Relaxed surfaces of USbTe (P4/nmm)

Miller indices refer to the conventional cell with roughly a = 4.3 Å, c = 9.1 Å. A slab's termination, or an adsorbate's site, needn't be the most stable one. Unless it was free, the lattice is the bulk crystal's, which may come from another functional.

A (001) slab (4 Sb, 4 Te and 4 U atoms, net moment 11.1 μB), relaxed in r2SCAN+rVV10:
12
Lattice="4.3211 0 0 0 4.3211 0 0 0 31.6105" pbc="T T F"
Te 3.241 3.241 7.63
U 1.08 1.08 8.69
Sb 3.241 1.08 11.177
Sb 1.08 3.241 11.177
U 3.241 3.241 13.676
Te 1.08 1.08 14.628
Te 3.241 3.241 16.982
U 1.08 1.08 17.935
Sb 3.241 1.08 20.433
Sb 1.08 3.241 20.433
U 3.241 3.241 22.92
Te 1.08 1.08 23.981
